Relaxed structures from a DFT study of N on Se's site next to N on Se's site in WSe2 (P63/mmc); 2H polytype, at the measured lattice

They can include metastable forms, forms that only their symmetry keeps from distorting, and reference structures, such as a clean host or a free molecule. Many lattices were held, and may come from another functional. Learned potentials proposed many of the starting structures, and made any amorphous part.

A supercell with the defect (2 N, 78 Se and 40 W atoms), relaxed in r2SCAN:
120
Lattice="6.564 -11.3692 0 3.282 0 12.96 -11.487 -8.5269 0" pbc="T T T"
Se -3.287 -18.953 1.56
Se -4.924 -16.108 1.565
Se -1.642 -16.105 1.565
Se -6.567 -13.265 1.562
Se -3.282 -13.264 1.568
Se 0.002 -13.261 1.572
Se 3.284 -13.259 1.569
Se -8.213 -10.416 1.562
Se -4.925 -10.421 1.563
Se -1.64 -10.424 1.57
Se 1.642 -10.425 1.571
Se 4.92 -10.428 1.566
Se -6.566 -7.579 1.56
Se -3.281 -7.578 1.566
Se -0.001 -7.58 1.569
Se 3.28 -7.584 1.567
Se -4.923 -4.732 1.567
Se -1.642 -4.734 1.564
Se 1.636 -4.737 1.56
Se -0.006 -1.887 1.557
W -4.925 -18.002 3.231
W -1.642 -18.002 3.227
W -6.566 -15.158 3.232
W -3.285 -15.158 3.235
W -0.002 -15.158 3.236
W -8.207 -12.317 3.226
W -4.925 -12.318 3.231
W -1.641 -12.317 3.24
W 1.642 -12.317 3.242
W 4.923 -12.315 3.239
W -9.853 -9.473 3.233
W -6.566 -9.472 3.23
W -3.283 -9.473 3.232
W -0.002 -9.476 3.238
W 3.283 -9.476 3.238
W -4.924 -6.63 3.231
W -1.641 -6.631 3.236
W 1.64 -6.631 3.235
W -3.283 -3.788 3.236
W 0 -3.786 3.229
Se -3.283 -18.943 4.898
Se -4.927 -16.107 4.904
Se -1.644 -16.108 4.903
Se -6.568 -13.263 4.902
Se -3.286 -13.264 4.906
Se -0.001 -13.266 4.909
Se 3.283 -13.265 4.911
Se -8.208 -10.425 4.892
Se -4.923 -10.423 4.896
Se -1.645 -10.421 4.908
Se 1.64 -10.422 4.91
Se 4.925 -10.421 4.909
Se -6.565 -7.574 4.896
Se -3.284 -7.578 4.903
Se -0.001 -7.578 4.906
Se 3.281 -7.577 4.905
Se -4.924 -4.738 4.905
Se -1.639 -4.735 4.903
Se 1.642 -4.734 4.901
Se -0.004 -1.897 4.901
Se -6.557 -9.473 7.841
Se 1.649 -0.946 7.838
Se -1.637 -18.013 8.066
Se -3.279 -15.162 8.111
Se -0.004 -15.172 8.108
Se 3.289 -15.164 8.094
Se -4.928 -12.308 8.104
Se -1.644 -12.325 8.105
Se 1.642 -12.328 8.102
Se 4.94 -12.33 8.091
Se -3.291 -9.479 8.095
Se -0.003 -9.477 8.1
Se 3.281 -9.481 8.087
Se 6.573 -9.474 8.067
Se -4.921 -6.629 8.07
Se -1.628 -6.623 8.09
Se 1.649 -6.635 8.093
Se 4.926 -6.64 8.093
Se 0.021 -3.775 8.095
Se 3.292 -3.766 8.105
W 8.214 -10.551 9.674
W 4.94 -10.422 9.742
W -5.056 -10.348 9.709
W -6.564 -7.71 9.676
W -3.284 -7.57 9.747
W 0.146 -1.821 9.704
W 3.288 -1.742 9.678
W -1.642 -16.149 9.762
W 1.645 -16.12 9.759
W -3.295 -13.257 9.772
W -0.003 -13.276 9.774
W 3.293 -13.278 9.76
W -1.648 -10.428 9.764
W 1.646 -10.427 9.764
W 0.003 -7.575 9.764
W 3.288 -7.585 9.762
W 6.568 -7.596 9.759
W -1.621 -4.724 9.759
W 1.658 -4.731 9.757
W 4.92 -4.74 9.762
N -6.622 -9.49 10.636
N 1.712 -0.963 10.635
Se -1.638 -18.158 11.384
Se -3.281 -15.181 11.425
Se -0.002 -15.194 11.429
Se 3.292 -15.169 11.429
Se -1.649 -12.318 11.436
Se 1.655 -12.327 11.431
Se 5.009 -12.328 11.386
Se -4.968 -12.249 11.41
Se -3.356 -9.474 11.39
Se -0.006 -9.475 11.429
Se 3.301 -9.487 11.424
Se 6.627 -9.545 11.394
Se -4.974 -6.697 11.393
Se -1.639 -6.623 11.424
Se 1.652 -6.626 11.429
Se 4.929 -6.642 11.43
Se 0.056 -3.72 11.403
Se 3.288 -3.671 11.373
